Relaxed structures: P63/mmc Re(0001) on Pnma Sb2Se3(100)

15 cells of Re(0001) on 2 of Sb2Se3(100), with [11-20] along [010]; the film is strained by −2.3% and −3.3% in the plane and +1.5% along its normal. The learned potential PET-MAD placed the film on the substrate, for up to three pairs of terminations. DFT then relaxed up to 6 Å on each side of the interface, with the rest of the substrate held and the rest of the film rigid, and the same atoms of each slab alone.

The interface (Re90Sb32Se48), relaxed in r2SCAN+rVV10:
170
Lattice="-7.983 0 0 -3.9915 -11.6356 0 0 0 50.4" pbc="T T F"
Se -10.981 -9.415 6.74
Se -6.989 -9.415 6.74
Sb -8.989 -11.11 7.612
Sb -4.997 -11.11 7.612
Se -8.986 -6.355 7.557
Se -4.995 -6.355 7.557
Se -6.986 -1.552 8.736
Se -2.994 -1.552 8.736
Sb -6.991 -7.593 8.802
Sb -3 -7.593 8.802
Sb -8.986 -3.757 9.719
Sb -4.995 -3.757 9.719
Se -8.983 -10.143 9.99
Se -4.991 -10.143 9.99
Se -6.989 -5.22 10.822
Se -2.998 -5.22 10.822
Sb -6.99 -0.424 11.065
Sb -2.999 -0.424 11.065
Se -4.989 -2.251 11.89
Se -0.998 -2.251 11.89
Se -6.985 -8.068 12.844
Se -2.994 -8.068 12.844
Sb -8.981 -6.258 13.623
Sb -4.989 -6.258 13.623
Se -8.981 -11.002 13.836
Se -4.989 -11.002 13.836
Se -6.985 -4.331 14.725
Se -2.994 -4.331 14.725
Sb -10.977 -9.64 15.006
Sb -6.985 -9.64 15.006
Sb -4.989 -1.996 15.725
Sb -0.998 -1.996 15.725
Se -8.981 -7.304 16.005
Se -4.989 -7.304 16.005
Se -6.985 -0.633 16.895
Se -2.994 -0.633 16.895
Sb -6.985 -5.378 17.107
Sb -2.994 -5.378 17.107
Se -8.981 -3.567 17.886
Se -4.989 -3.567 17.886
Se -10.977 -9.385 18.841
Se -6.985 -9.385 18.841
Sb -8.981 -11.196 19.62
Sb -4.989 -11.196 19.62
Se -8.981 -6.451 19.832
Se -4.989 -6.451 19.832
Se -6.985 -1.487 20.722
Se -2.994 -1.487 20.722
Sb -6.985 -7.814 21.002
Sb -2.994 -7.814 21.002
Sb -8.981 -3.822 21.721
Sb -4.989 -3.822 21.721
Se -8.981 -10.149 22.002
Se -4.989 -10.149 22.002
Se -6.985 -5.184 22.891
Se -2.994 -5.184 22.891
Sb -6.985 -0.44 23.104
Sb -2.994 -0.44 23.104
Se -4.989 -2.251 23.883
Se -0.998 -2.251 23.883
Se -6.949 -8.246 24.86
Se -3.146 -7.85 24.958
Sb -5.206 -6.28 25.718
Se -9.252 -10.872 25.867
Sb -9.438 -5.893 25.941
Se -4.961 -11.111 26.092
Se -6.937 -2.812 26.808
Se -3.197 -4.444 26.975
Sb -11.104 -9.346 27.199
Sb -7.107 -9.248 27.218
Sb -5.42 -0.994 27.831
Se -9.067 -7.502 28.055
Se -5.253 -7.38 28.061
Sb -8.319 -1.057 28.091
Sb -3.167 -5.58 30.312
Sb -8.143 -5.51 30.33
Se -2.718 -2.32 30.547
Se -8.366 -10.3 30.555
Se -6.088 -2.509 30.608
Se -4.391 -9.397 30.687
Re -4.385 -1.571 32.31
Re -8.348 -8.588 32.408
Re -4.357 -10.954 32.629
Re -2.993 -8.502 32.628
Re -7.006 -6.274 32.637
Re -9.677 -6.245 32.617
Re -3.029 -3.901 32.581
Re -9.684 -10.881 32.654
Re -7.015 -10.885 32.663
Re -5.716 -8.512 32.65
Re -4.398 -6.197 32.655
Re -8.343 -3.89 32.675
Re -5.694 -3.919 32.686
Re -7.059 -1.551 32.687
Re -1.69 -1.567 32.676
Re -5.68 -2.339 34.748
Re -3.054 -2.34 34.721
Re -4.364 -0.04 34.722
Re -9.67 -9.335 34.759
Re -7.043 -9.334 34.763
Re -4.36 -9.336 34.772
Re -8.354 -7.003 34.78
Re -3.041 -7.002 34.806
Re -7.02 -4.679 34.811
Re -4.347 -4.682 34.831
Re -1.707 -4.682 34.767
Re -5.687 -7.009 34.856
Re -8.354 -2.359 34.868
Re -7.027 -0.013 34.879
Re -1.698 -0.018 34.884
Re -9.67 -10.883 37.091
Re -7.028 -10.885 37.087
Re -5.688 -8.563 37.088
Re -3.03 -8.56 37.094
Re -9.677 -6.238 37.104
Re -7.017 -6.239 37.128
Re -4.35 -6.238 37.134
Re -8.351 -3.912 37.137
Re -5.691 -3.896 37.094
Re -3.029 -3.898 37.111
Re -7.018 -1.579 37.117
Re -4.359 -1.586 37.146
Re -1.707 -1.583 37.109
Re -4.359 -10.882 37.155
Re -8.351 -8.558 37.161
Re -9.69 -9.342 39.335
Re -7.029 -9.342 39.335
Re -4.368 -9.342 39.335
Re -8.359 -7.015 39.335
Re -5.698 -7.015 39.335
Re -3.037 -7.015 39.335
Re -7.029 -4.688 39.335
Re -4.367 -4.688 39.335
Re -1.707 -4.688 39.335
Re -8.359 -2.361 39.335
Re -5.698 -2.361 39.335
Re -3.037 -2.361 39.335
Re -7.028 -0.034 39.335
Re -4.367 -0.034 39.335
Re -1.707 -0.034 39.335
Re -9.692 -10.89 41.61
Re -7.031 -10.89 41.61
Re -4.37 -10.89 41.61
Re -8.361 -8.563 41.61
Re -5.7 -8.563 41.61
Re -3.039 -8.563 41.61
Re -9.692 -6.236 41.61
Re -7.031 -6.236 41.61
Re -4.37 -6.236 41.61
Re -8.361 -3.909 41.61
Re -5.7 -3.909 41.61
Re -3.039 -3.909 41.61
Re -7.031 -1.582 41.61
Re -4.37 -1.582 41.61
Re -1.709 -1.582 41.61
Re -9.69 -9.345 43.801
Re -7.029 -9.345 43.801
Re -4.368 -9.345 43.801
Re -8.36 -7.018 43.801
Re -5.699 -7.018 43.801
Re -3.038 -7.018 43.801
Re -7.029 -4.691 43.801
Re -4.368 -4.691 43.801
Re -1.707 -4.691 43.801
Re -8.36 -2.364 43.801
Re -5.699 -2.364 43.801
Re -3.038 -2.364 43.801
Re -7.029 -0.036 43.801
Re -4.368 -0.036 43.801
Re -1.707 -0.036 43.801

The strained slab of P63/mmc Re(0001) alone (Re90), relaxed in r2SCAN+rVV10:
90
Lattice="-7.983 0 0 -3.9915 -11.6356 0 0 0 25.6" pbc="T T F"
Re -9.624 -11.05 7.249
Re -6.963 -11.05 7.249
Re -4.302 -11.05 7.249
Re -10.954 -8.723 7.249
Re -8.293 -8.723 7.249
Re -5.632 -8.723 7.249
Re -9.623 -6.396 7.249
Re -6.963 -6.396 7.249
Re -4.301 -6.396 7.249
Re -8.293 -4.069 7.249
Re -5.632 -4.069 7.249
Re -2.971 -4.069 7.249
Re -6.962 -1.742 7.249
Re -4.301 -1.741 7.249
Re -1.641 -1.742 7.249
Re -9.627 -9.493 9.388
Re -6.966 -9.493 9.388
Re -4.305 -9.493 9.388
Re -8.296 -7.166 9.388
Re -5.635 -7.166 9.388
Re -2.974 -7.166 9.388
Re -9.627 -4.839 9.388
Re -6.966 -4.839 9.388
Re -4.305 -4.839 9.388
Re -8.296 -2.511 9.388
Re -5.635 -2.511 9.388
Re -2.974 -2.511 9.388
Re -6.966 -0.184 9.388
Re -4.305 -0.184 9.388
Re -1.644 -0.184 9.388
Re -9.63 -11.056 11.721
Re -6.969 -11.056 11.721
Re -4.308 -11.056 11.721
Re -10.96 -8.729 11.721
Re -8.299 -8.729 11.721
Re -5.638 -8.729 11.721
Re -9.63 -6.402 11.721
Re -6.969 -6.402 11.721
Re -4.308 -6.402 11.721
Re -8.299 -4.075 11.721
Re -5.638 -4.075 11.721
Re -2.977 -4.075 11.721
Re -6.969 -1.748 11.721
Re -4.308 -1.748 11.721
Re -1.647 -1.748 11.721
Re -9.639 -9.504 13.927
Re -6.979 -9.504 13.927
Re -4.317 -9.504 13.927
Re -8.309 -7.177 13.927
Re -5.648 -7.177 13.927
Re -2.987 -7.177 13.927
Re -9.639 -4.849 13.927
Re -6.979 -4.849 13.927
Re -4.317 -4.849 13.927
Re -8.309 -2.522 13.927
Re -5.648 -2.522 13.927
Re -2.987 -2.522 13.927
Re -6.979 -0.195 13.927
Re -4.317 -0.195 13.927
Re -1.657 -0.195 13.927
Re -9.642 -11.052 16.202
Re -6.981 -11.052 16.202
Re -4.32 -11.052 16.202
Re -10.972 -8.725 16.202
Re -8.311 -8.725 16.202
Re -5.65 -8.725 16.202
Re -9.642 -6.398 16.202
Re -6.981 -6.398 16.202
Re -4.32 -6.398 16.202
Re -8.311 -4.071 16.202
Re -5.65 -4.071 16.202
Re -2.989 -4.071 16.202
Re -6.981 -1.743 16.202
Re -4.32 -1.743 16.202
Re -1.659 -1.743 16.202
Re -9.64 -9.506 18.393
Re -6.979 -9.506 18.393
Re -4.318 -9.506 18.393
Re -8.309 -7.179 18.393
Re -5.649 -7.179 18.393
Re -2.988 -7.179 18.393
Re -9.64 -4.852 18.393
Re -6.979 -4.852 18.393
Re -4.318 -4.852 18.393
Re -8.309 -2.525 18.393
Re -5.649 -2.525 18.393
Re -2.987 -2.525 18.393
Re -6.979 -0.198 18.393
Re -4.318 -0.198 18.393
Re -1.657 -0.198 18.393
